Relaxed structures from a DFT study of the ligand transfer F* + TiCl4 → Cl* + TiFCl3, which hands Cl to a top Ti atom (originally bonded to 4 O and 2 F) on fluorinated anatase TiO2(101), with 10.3 F per nm²

They can include metastable forms and reference structures, such as a clean host or a free molecule. Learned potentials proposed many of the starting structures, and made any amorphous part.

A slab (Cl4F24O84Ti49), relaxed in r2SCAN+rVV10 with the first 42 atoms held:
161
Lattice="11.3252 0 0 0 10.2475 0 0 0 32.5" pbc="T T F"
F 3.767 3.546 6.002
F 7.538 3.544 6.002
F 11.314 3.545 6
F 1.879 8.669 6.002
F 5.65 8.667 6.001
F 9.429 8.669 6.001
F 3.764 1.224 7.089
F 7.542 1.224 7.09
F 11.317 1.224 7.089
F 1.877 6.347 7.089
F 5.652 6.347 7.089
F 9.429 6.348 7.089
Ti 3.766 3.128 7.697
Ti 7.542 3.128 7.697
Ti 11.317 3.127 7.695
Ti 1.878 8.25 7.697
Ti 5.652 8.25 7.697
Ti 9.428 8.251 7.696
O 1.878 3.411 7.979
O 5.653 3.412 7.982
O 9.428 3.411 7.98
O 3.765 8.535 7.982
O 7.541 8.535 7.98
O 11.316 8.536 7.98
O 3.765 4.921 8.495
O 7.541 4.921 8.493
O 11.316 4.92 8.493
O 1.878 10.044 8.495
O 5.653 10.044 8.493
O 9.428 10.045 8.494
Ti 3.766 0.142 8.724
Ti 7.541 0.141 8.724
Ti 11.317 0.142 8.724
Ti 1.879 5.265 8.725
Ti 5.654 5.265 8.725
Ti 9.43 5.266 8.725
O 3.767 1.957 9.402
O 7.542 1.957 9.403
O 11.316 1.958 9.403
O 1.879 7.081 9.402
O 5.655 7.081 9.403
O 9.43 7.081 9.403
O 1.878 4.926 10.568
O 5.654 4.926 10.568
O 9.429 4.926 10.567
O 3.767 10.05 10.567
O 7.541 10.049 10.567
O 11.316 10.05 10.567
Ti 3.767 1.679 11.264
Ti 7.542 1.678 11.264
Ti 11.316 1.678 11.264
Ti 1.879 6.802 11.265
Ti 5.654 6.802 11.265
Ti 9.429 6.802 11.265
O 1.879 2.027 11.464
O 5.654 2.027 11.464
O 9.429 2.027 11.464
O 3.767 7.151 11.464
O 7.542 7.151 11.464
O 11.317 7.151 11.464
O 3.767 3.504 12.029
O 7.542 3.504 12.03
O 11.317 3.504 12.031
O 1.879 8.628 12.031
O 5.654 8.628 12.031
O 9.429 8.628 12.03
Ti 1.879 3.855 12.222
Ti 5.655 3.855 12.222
Ti 9.429 3.855 12.223
Ti 3.767 8.98 12.223
Ti 7.542 8.98 12.223
Ti 11.317 8.979 12.222
O 3.767 0.592 12.905
O 7.542 0.591 12.906
O 11.317 0.591 12.905
O 1.88 5.714 12.905
O 5.654 5.714 12.905
O 9.43 5.715 12.905
O 1.88 3.56 14.095
O 5.654 3.559 14.096
O 9.429 3.56 14.096
O 3.767 8.685 14.096
O 7.543 8.683 14.097
O 11.316 8.684 14.096
Ti 3.767 0.293 14.773
Ti 7.542 0.293 14.775
Ti 11.316 0.292 14.773
Ti 1.878 5.417 14.773
Ti 5.654 5.417 14.774
Ti 9.429 5.417 14.774
O 1.879 0.647 14.97
O 5.654 0.647 14.971
O 9.43 0.646 14.972
O 3.767 5.77 14.971
O 7.542 5.772 14.97
O 11.317 5.771 14.969
O 3.767 2.122 15.544
O 7.542 2.12 15.545
O 11.317 2.121 15.543
O 1.879 7.245 15.542
O 5.655 7.245 15.542
O 9.43 7.245 15.547
Ti 1.879 2.465 15.748
Ti 5.655 2.466 15.75
Ti 9.43 2.465 15.75
Ti 3.768 7.586 15.75
Ti 7.542 7.588 15.751
Ti 11.318 7.588 15.751
O 1.875 4.354 16.427
O 5.657 4.354 16.427
O 9.43 4.353 16.428
O 3.767 9.478 16.43
O 7.539 9.477 16.43
O 11.319 9.477 16.429
O 1.881 2.201 17.611
O 5.655 2.201 17.613
O 9.43 2.2 17.611
O 3.768 7.321 17.609
O 7.539 7.323 17.613
O 11.321 7.323 17.612
Ti 1.878 4.047 18.26
Ti 5.655 4.048 18.261
Ti 9.429 4.046 18.261
Ti 3.767 9.165 18.259
Ti 7.542 9.168 18.263
Ti 11.317 9.168 18.261
O 3.766 4.389 18.493
O 7.541 4.385 18.503
O 11.316 4.385 18.505
O 1.88 9.504 18.51
O 5.654 9.504 18.512
O 9.429 9.508 18.502
O 3.767 0.756 19.038
O 7.542 0.758 19.037
O 11.318 0.759 19.031
O 1.878 5.883 19.042
O 5.654 5.882 19.045
O 9.429 5.883 19.034
Ti 1.879 1.047 19.322
Ti 5.653 1.048 19.324
Ti 9.43 1.045 19.326
Ti 3.765 6.164 19.336
Ti 7.542 6.17 19.332
Ti 11.316 6.17 19.332
F 1.884 2.955 19.905
F 5.648 2.957 19.905
F 9.426 2.951 19.907
F 3.762 8.064 19.906
F 7.552 8.073 19.91
F 11.302 8.073 19.909
F 1.872 0.642 21.02
F 5.66 0.646 21.023
F 9.444 0.622 21.02
F 3.764 5.699 21.018
F 7.557 5.742 21.024
F 11.309 5.743 21.025
Cl 1.946 7.979 22.643
Cl 5.524 7.978 22.632
Ti 3.738 8.652 23.681
Cl 3.74 0.57 23.792
Cl 3.751 7.826 25.688

A slab (Cl4F24O84Ti49), relaxed in r2SCAN+rVV10 with the first 42 atoms held:
161
Lattice="11.3252 0 0 0 10.2475 0 0 0 32.5" pbc="T T F"
F 3.767 3.546 6.002
F 7.538 3.544 6.002
F 11.314 3.545 6
F 1.879 8.669 6.002
F 5.65 8.667 6.001
F 9.429 8.669 6.001
F 3.764 1.224 7.089
F 7.542 1.224 7.09
F 11.317 1.224 7.089
F 1.877 6.347 7.089
F 5.652 6.347 7.089
F 9.429 6.348 7.089
Ti 3.766 3.128 7.697
Ti 7.542 3.128 7.697
Ti 11.317 3.127 7.695
Ti 1.878 8.25 7.697
Ti 5.652 8.25 7.697
Ti 9.428 8.251 7.696
O 1.878 3.411 7.979
O 5.653 3.412 7.982
O 9.428 3.411 7.98
O 3.765 8.535 7.982
O 7.541 8.535 7.98
O 11.316 8.536 7.98
O 3.765 4.921 8.495
O 7.541 4.921 8.493
O 11.316 4.92 8.493
O 1.878 10.044 8.495
O 5.653 10.044 8.493
O 9.428 10.045 8.494
Ti 3.766 0.142 8.724
Ti 7.541 0.141 8.724
Ti 11.317 0.142 8.724
Ti 1.879 5.265 8.725
Ti 5.654 5.265 8.725
Ti 9.43 5.266 8.725
O 3.767 1.957 9.402
O 7.542 1.957 9.403
O 11.316 1.958 9.403
O 1.879 7.081 9.402
O 5.655 7.081 9.403
O 9.43 7.081 9.403
O 1.878 4.926 10.568
O 5.654 4.926 10.568
O 9.429 4.926 10.568
O 3.766 10.05 10.567
O 7.541 10.049 10.567
O 11.316 10.05 10.567
Ti 3.766 1.679 11.264
Ti 7.541 1.679 11.265
Ti 11.316 1.679 11.264
Ti 1.879 6.802 11.265
Ti 5.654 6.802 11.265
Ti 9.429 6.802 11.265
O 1.879 2.027 11.463
O 5.654 2.028 11.464
O 9.429 2.027 11.464
O 3.766 7.151 11.463
O 7.541 7.151 11.464
O 11.316 7.151 11.464
O 3.766 3.505 12.03
O 7.541 3.504 12.031
O 11.316 3.505 12.031
O 1.879 8.628 12.03
O 5.654 8.628 12.03
O 9.429 8.628 12.03
Ti 1.879 3.855 12.223
Ti 5.654 3.856 12.223
Ti 9.429 3.856 12.223
Ti 3.766 8.98 12.222
Ti 7.541 8.98 12.221
Ti 11.316 8.98 12.222
O 3.766 0.591 12.905
O 7.541 0.591 12.905
O 11.316 0.591 12.905
O 1.879 5.715 12.905
O 5.654 5.715 12.906
O 9.429 5.715 12.906
O 1.879 3.56 14.096
O 5.653 3.561 14.096
O 9.429 3.561 14.097
O 3.767 8.684 14.096
O 7.541 8.683 14.096
O 11.316 8.684 14.096
Ti 3.766 0.294 14.774
Ti 7.541 0.294 14.775
Ti 11.316 0.294 14.773
Ti 1.879 5.417 14.774
Ti 5.653 5.417 14.774
Ti 9.429 5.417 14.774
O 1.879 0.648 14.969
O 5.654 0.647 14.97
O 9.429 0.647 14.97
O 3.766 5.772 14.97
O 7.541 5.772 14.971
O 11.316 5.772 14.97
O 3.766 2.121 15.545
O 7.541 2.121 15.542
O 11.316 2.121 15.545
O 1.879 7.245 15.543
O 5.654 7.245 15.544
O 9.428 7.245 15.544
Ti 3.766 7.589 15.749
Ti 7.541 7.59 15.746
Ti 11.316 7.589 15.749
Ti 1.879 2.465 15.75
Ti 5.654 2.464 15.751
Ti 9.429 2.464 15.751
O 1.879 4.353 16.427
O 5.654 4.353 16.429
O 9.428 4.353 16.429
O 3.765 9.478 16.428
O 7.541 9.478 16.429
O 11.318 9.478 16.428
O 1.879 2.2 17.611
O 5.658 2.199 17.612
O 9.424 2.199 17.612
O 3.766 7.325 17.611
O 7.541 7.324 17.612
O 11.316 7.325 17.61
Ti 1.879 4.046 18.26
Ti 5.652 4.043 18.262
Ti 9.431 4.042 18.261
Ti 3.766 9.17 18.261
Ti 7.541 9.174 18.263
Ti 11.316 9.17 18.26
O 3.766 4.384 18.501
O 7.541 4.38 18.509
O 11.317 4.384 18.501
O 1.879 9.507 18.506
O 5.654 9.511 18.502
O 9.429 9.511 18.502
O 3.765 0.76 19.036
O 7.541 0.759 19.046
O 11.317 0.76 19.036
O 1.879 5.884 19.029
O 5.653 5.881 19.035
O 9.429 5.882 19.035
Ti 1.878 1.047 19.329
Ti 5.651 1.045 19.334
Ti 9.431 1.045 19.334
Ti 3.765 6.17 19.325
Ti 7.541 6.174 19.31
Ti 11.317 6.17 19.326
F 5.633 2.949 19.907
F 9.45 2.948 19.908
F 1.879 2.952 19.907
F 3.77 8.075 19.907
F 7.541 8.079 19.905
F 11.313 8.074 19.907
F 1.879 0.627 21.023
F 5.644 0.613 21.024
F 9.439 0.612 21.024
F 0.004 5.746 21.018
F 3.754 5.747 21.018
F 7.541 5.764 21.014
Cl 7.541 2.914 22.605
Cl 5.747 5.826 23.688
Cl 9.334 5.826 23.689
Ti 7.54 4.628 23.955
Cl 7.54 3.868 25.988

A slab (Cl4F24O84Ti49), relaxed in r2SCAN+rVV10 with the first 42 atoms held:
161
Lattice="11.3252 0 0 0 10.2475 0 0 0 32.5" pbc="T T F"
F 3.767 3.546 6.002
F 7.538 3.544 6.002
F 11.314 3.545 6
F 1.879 8.669 6.002
F 5.65 8.667 6.001
F 9.429 8.669 6.001
F 3.764 1.224 7.089
F 7.542 1.224 7.09
F 11.317 1.224 7.089
F 1.877 6.347 7.089
F 5.652 6.347 7.089
F 9.429 6.348 7.089
Ti 3.766 3.128 7.697
Ti 7.542 3.128 7.697
Ti 11.317 3.127 7.695
Ti 1.878 8.25 7.697
Ti 5.652 8.25 7.697
Ti 9.428 8.251 7.696
O 1.878 3.411 7.979
O 5.653 3.412 7.982
O 9.428 3.411 7.98
O 3.765 8.535 7.982
O 7.541 8.535 7.98
O 11.316 8.536 7.98
O 3.765 4.921 8.495
O 7.541 4.921 8.493
O 11.316 4.92 8.493
O 1.878 10.044 8.495
O 5.653 10.044 8.493
O 9.428 10.045 8.494
Ti 3.766 0.142 8.724
Ti 7.541 0.141 8.724
Ti 11.317 0.142 8.724
Ti 1.879 5.265 8.725
Ti 5.654 5.265 8.725
Ti 9.43 5.266 8.725
O 3.767 1.957 9.402
O 7.542 1.957 9.403
O 11.316 1.958 9.403
O 1.879 7.081 9.402
O 5.655 7.081 9.403
O 9.43 7.081 9.403
O 1.878 4.926 10.568
O 5.653 4.926 10.568
O 9.429 4.926 10.567
O 3.766 10.05 10.567
O 7.54 10.049 10.567
O 11.316 10.05 10.567
Ti 3.766 1.678 11.264
Ti 7.541 1.679 11.264
Ti 11.316 1.679 11.264
Ti 1.879 6.802 11.265
Ti 5.654 6.802 11.264
Ti 9.429 6.802 11.264
O 1.879 2.027 11.464
O 5.653 2.027 11.465
O 9.429 2.027 11.464
O 3.766 7.151 11.464
O 7.541 7.151 11.464
O 11.316 7.151 11.465
O 3.766 3.504 12.031
O 7.541 3.504 12.031
O 11.316 3.504 12.031
O 1.879 8.628 12.031
O 5.654 8.628 12.031
O 9.429 8.628 12.031
Ti 1.878 3.855 12.223
Ti 5.653 3.856 12.223
Ti 9.429 3.855 12.222
Ti 3.766 8.98 12.222
Ti 7.541 8.98 12.221
Ti 11.316 8.98 12.222
O 3.766 0.591 12.906
O 7.54 0.591 12.905
O 11.318 0.591 12.905
O 1.879 5.715 12.906
O 5.653 5.715 12.906
O 9.429 5.715 12.905
O 1.879 3.56 14.097
O 5.653 3.56 14.097
O 9.428 3.56 14.095
O 3.766 8.684 14.096
O 7.541 8.684 14.096
O 11.317 8.684 14.096
Ti 3.766 0.293 14.774
Ti 7.54 0.295 14.774
Ti 11.317 0.293 14.773
Ti 1.879 5.417 14.774
Ti 5.653 5.416 14.775
Ti 9.43 5.417 14.773
O 1.879 0.647 14.971
O 5.653 0.647 14.971
O 9.429 0.647 14.97
O 3.766 5.771 14.971
O 7.541 5.77 14.972
O 11.317 5.772 14.97
O 3.766 2.121 15.545
O 7.54 2.121 15.545
O 11.317 2.121 15.543
O 1.879 7.245 15.545
O 5.654 7.245 15.544
O 9.429 7.245 15.545
Ti 9.429 2.463 15.75
Ti 7.541 7.59 15.745
Ti 1.878 2.464 15.752
Ti 5.653 2.465 15.752
Ti 3.766 7.589 15.751
Ti 11.317 7.589 15.75
O 1.879 4.353 16.43
O 5.65 4.353 16.43
O 9.433 4.352 16.427
O 3.767 9.478 16.429
O 7.541 9.477 16.429
O 11.315 9.478 16.429
O 1.879 2.199 17.613
O 5.653 2.199 17.613
O 9.428 2.198 17.609
O 3.767 7.324 17.613
O 7.54 7.323 17.609
O 11.317 7.325 17.612
Ti 1.878 4.044 18.262
Ti 5.652 4.044 18.263
Ti 9.432 4.043 18.258
Ti 3.766 9.169 18.262
Ti 7.54 9.172 18.262
Ti 11.316 9.17 18.262
O 3.766 4.383 18.508
O 7.542 4.386 18.493
O 11.317 4.38 18.508
O 1.879 9.508 18.506
O 5.653 9.508 18.507
O 9.428 9.507 18.506
O 3.766 0.759 19.041
O 7.54 0.758 19.038
O 11.316 0.758 19.04
O 1.877 5.883 19.035
O 5.653 5.88 19.042
O 9.431 5.883 19.025
Ti 1.879 1.046 19.332
Ti 5.653 1.046 19.333
Ti 9.429 1.045 19.331
Ti 3.765 6.17 19.331
Ti 7.544 6.172 19.305
Ti 11.317 6.17 19.328
F 9.425 2.949 19.902
F 1.88 2.95 19.91
F 5.659 2.951 19.909
F 3.767 8.075 19.908
F 7.541 8.072 19.904
F 11.315 8.076 19.908
F 1.877 0.625 21.025
F 5.653 0.627 21.026
F 9.426 0.627 21.025
F 7.563 5.737 21.003
F 3.751 5.755 21.025
F 11.313 5.756 21.023
Cl 9.333 3.796 22.996
Cl 5.836 4.483 23.349
Cl 8.253 7.132 23.749
Ti 7.841 5.01 24.015
Cl 7.967 4.572 26.136
